Relaxed structures from a DFT study of these cases:
- methylsilane adsorbed on methylated amorphous SiO2 (a model of SiOCH), with 2.8 Si-CH3 and 1.4 OH per nm²
- the reaction O-H* + SiH3Me → O-SiH2Me* + H2 (SiH3Me = methylsilane) on methylated amorphous SiO2 (a model of SiOCH), with 2.8 Si-CH3 and 1.4 OH per nm²

They can include metastable forms and reference structures, such as a clean host or a free molecule. Learned potentials proposed many of the starting structures, and made any amorphous part.

A slab (C5H24O56Si30), relaxed in r2SCAN+rVV10 with the first 34 atoms held:
115
Lattice="12.0481 0 0 -0.1842 12.0409 0 0 0 30" pbc="T T F"
H 6.495 8.504 6
H 1.397 2.37 6.221
H 5.891 4.253 6.189
H 11.44 11.547 6.236
O 0.269 11.59 6.618
O 0.771 2.226 6.933
O 8.161 3.645 7.092
H 10.634 4.226 7.212
Si 6.606 3.958 7.436
Si 6.571 8.685 7.449
Si 0.771 0.764 7.654
O 7.192 10.182 7.744
H 2.94 4.14 7.884
Si 9.444 3.98 8.027
O 5.941 2.668 8.148
O 7.549 7.546 8.092
O 5.076 8.57 8.086
O 2.237 0.405 8.21
O 6.488 5.182 8.481
O 9.145 0.083 8.704
O 11.695 0.874 8.784
O 9.067 5.368 8.81
O 3.884 10.753 8.875
O 9.703 2.679 8.951
Si 7.654 6.183 8.968
Si 7.948 10.878 9
Si 3.326 0.06 9.346
Si 10.2 1.178 9.301
Si 4.285 9.267 9.312
O 8.806 9.659 9.647
O 2.968 8.441 9.835
O 6.863 11.426 10.101
O 5.329 9.28 10.562
O 2.308 11.819 10.685
Si 3.016 4.298 9.33
O 3.012 5.893 9.467
O 4.472 1.164 9.662
Si 5.366 2.515 9.668
O 4.384 3.746 9.99
O 1.804 3.594 10.149
O 7.307 6.463 10.516
Si 2.848 7.023 10.579
O 6.536 2.628 10.805
O 10.322 1.087 10.904
Si 9.199 9.485 11.216
O 1.404 6.787 11.283
O 11.727 3.257 11.534
O 10.674 10.034 11.497
O 4.134 7.032 11.582
Si 1.297 3.312 11.664
O 9.019 7.97 11.719
Si 7.089 11.472 11.715
Si 10.463 2.336 11.923
O 9.037 3.16 11.864
Si 4.971 8.399 11.917
Si 7.576 2.418 12.033
Si 7.677 7.09 11.952
Si 2.002 0.289 12.132
O 7.932 0.852 12.062
O 8.17 10.353 12.098
O 1.966 1.926 12.217
O 0.308 11.84 12.34
O 6.41 7.961 12.517
O 1.679 4.571 12.643
Si 1.149 6.119 12.746
O 5.857 11.279 12.742
Si 11.427 10.615 12.802
O 3.985 9.251 12.866
O 8.006 5.96 13.032
O 11.687 6.125 13.347
O 0.27 9.369 13.31
O 2.724 11.606 13.264
O 10.753 1.831 13.417
O 7.062 2.771 13.53
O 1.921 7.166 13.734
H 9.219 3.887 13.751
O 10.398 11.261 13.897
Si 3.355 10.272 13.958
Si 1.133 8.473 14.353
Si 5.955 11.263 14.408
Si 10.299 0.722 14.505
O 9.158 4.274 14.634
Si 8.496 5.77 14.576
H 7.053 9.135 14.708
H 8.269 10.403 14.723
O 8.753 1.026 14.83
O 6.203 0.747 14.924
Si 7.358 1.883 14.905
Si 11.297 6.473 14.931
O 2.285 9.469 14.881
H 1.916 1.826 14.954
O 9.708 6.802 14.96
O 4.524 10.726 14.95
C 7.265 10.149 15.05
H 6.221 5.469 15.424
O 0.06 7.84 15.385
H 11.462 4.144 15.708
C 7.09 6.059 15.719
H 6.808 7.113 15.68
O 11.156 0.919 15.846
C 1.883 1.678 16.036
C 11.844 5.11 16.039
H 0.888 5.076 16.053
H 7.235 10.157 16.143
H 0.684 11.155 16.058
H 2.862 1.302 16.345
Si 0.547 0.486 16.52
H 1.726 2.651 16.504
C 7.207 2.785 16.493
H 6.281 3.358 16.539
H 8.048 3.441 16.694
H 7.34 5.822 16.753
H 11.508 5.284 17.064
H 7.161 2.025 17.277
H 0.355 0.472 17.989

A slab (C5H24O56Si30), relaxed in r2SCAN+rVV10 with the first 34 atoms held:
115
Lattice="12.0481 0 0 -0.1842 12.0409 0 0 0 30" pbc="T T F"
H 6.495 8.504 6
H 1.397 2.37 6.221
H 5.891 4.253 6.189
H 11.44 11.547 6.236
O 0.269 11.59 6.618
O 0.771 2.226 6.933
O 8.161 3.645 7.092
H 10.634 4.226 7.212
Si 6.606 3.958 7.436
Si 6.571 8.685 7.449
Si 0.771 0.764 7.654
O 7.192 10.182 7.744
H 2.94 4.14 7.884
Si 9.444 3.98 8.027
O 5.941 2.668 8.148
O 7.549 7.546 8.092
O 5.076 8.57 8.086
O 2.237 0.405 8.21
O 6.488 5.182 8.481
O 9.145 0.083 8.704
O 11.695 0.874 8.784
O 9.067 5.368 8.81
O 3.884 10.753 8.875
O 9.703 2.679 8.951
Si 7.654 6.183 8.968
Si 7.948 10.878 9
Si 3.326 0.06 9.346
Si 10.2 1.178 9.301
Si 4.285 9.267 9.312
O 8.806 9.659 9.647
O 2.968 8.441 9.835
O 6.863 11.426 10.101
O 5.329 9.28 10.562
O 2.308 11.819 10.685
Si 3.015 4.298 9.33
O 3.011 5.892 9.468
O 4.472 1.164 9.662
Si 5.366 2.515 9.669
O 4.384 3.746 9.99
O 1.804 3.594 10.15
O 7.307 6.463 10.516
Si 2.849 7.023 10.58
O 6.536 2.629 10.806
O 10.324 1.087 10.903
Si 9.199 9.484 11.215
O 1.405 6.789 11.286
O 11.728 3.258 11.538
O 10.675 10.032 11.494
O 4.133 7.033 11.584
Si 1.298 3.313 11.665
O 9.018 7.97 11.72
Si 7.09 11.472 11.715
Si 10.464 2.336 11.925
O 9.039 3.16 11.864
Si 4.97 8.4 11.917
Si 7.577 2.417 12.033
Si 7.675 7.091 11.952
Si 2.002 0.29 12.132
O 7.934 0.852 12.06
O 8.171 10.354 12.098
O 1.966 1.926 12.218
O 0.309 11.838 12.338
O 6.409 7.964 12.517
O 1.683 4.571 12.643
Si 1.152 6.119 12.749
O 5.859 11.279 12.743
Si 11.429 10.612 12.798
O 3.984 9.252 12.867
O 8.002 5.962 13.034
O 0.274 9.366 13.304
O 2.725 11.609 13.264
O 10.753 1.826 13.416
O 11.691 6.123 13.351
O 7.066 2.769 13.532
H 9.212 3.89 13.747
O 1.925 7.167 13.737
O 10.402 11.254 13.897
Si 3.355 10.275 13.959
Si 1.134 8.474 14.353
Si 5.957 11.263 14.409
Si 10.303 0.715 14.504
O 9.16 4.278 14.63
Si 8.497 5.773 14.576
H 7.043 9.131 14.717
H 8.268 10.391 14.716
O 8.755 1.016 14.827
O 6.205 0.746 14.926
Si 7.363 1.878 14.906
Si 11.298 6.476 14.933
O 2.284 9.473 14.881
H 1.98 1.744 14.993
O 9.709 6.805 14.957
O 4.524 10.726 14.95
C 7.264 10.146 15.051
H 6.218 5.493 15.429
O 0.061 7.843 15.385
H 11.439 4.154 15.739
C 7.098 6.062 15.729
H 6.834 7.122 15.712
O 11.159 0.912 15.844
H 0.884 5.067 16.049
C 1.882 1.667 16.078
C 11.84 5.118 16.05
H 7.241 10.161 16.143
H 0.677 11.148 16.158
H 2.843 1.324 16.471
H 1.688 2.667 16.47
C 7.224 2.784 16.493
H 6.323 3.396 16.527
Si 0.531 0.495 16.564
H 8.089 3.406 16.703
H 7.351 5.802 16.757
H 11.522 5.313 17.077
H 7.137 2.027 17.276
H 0.301 0.532 18.028
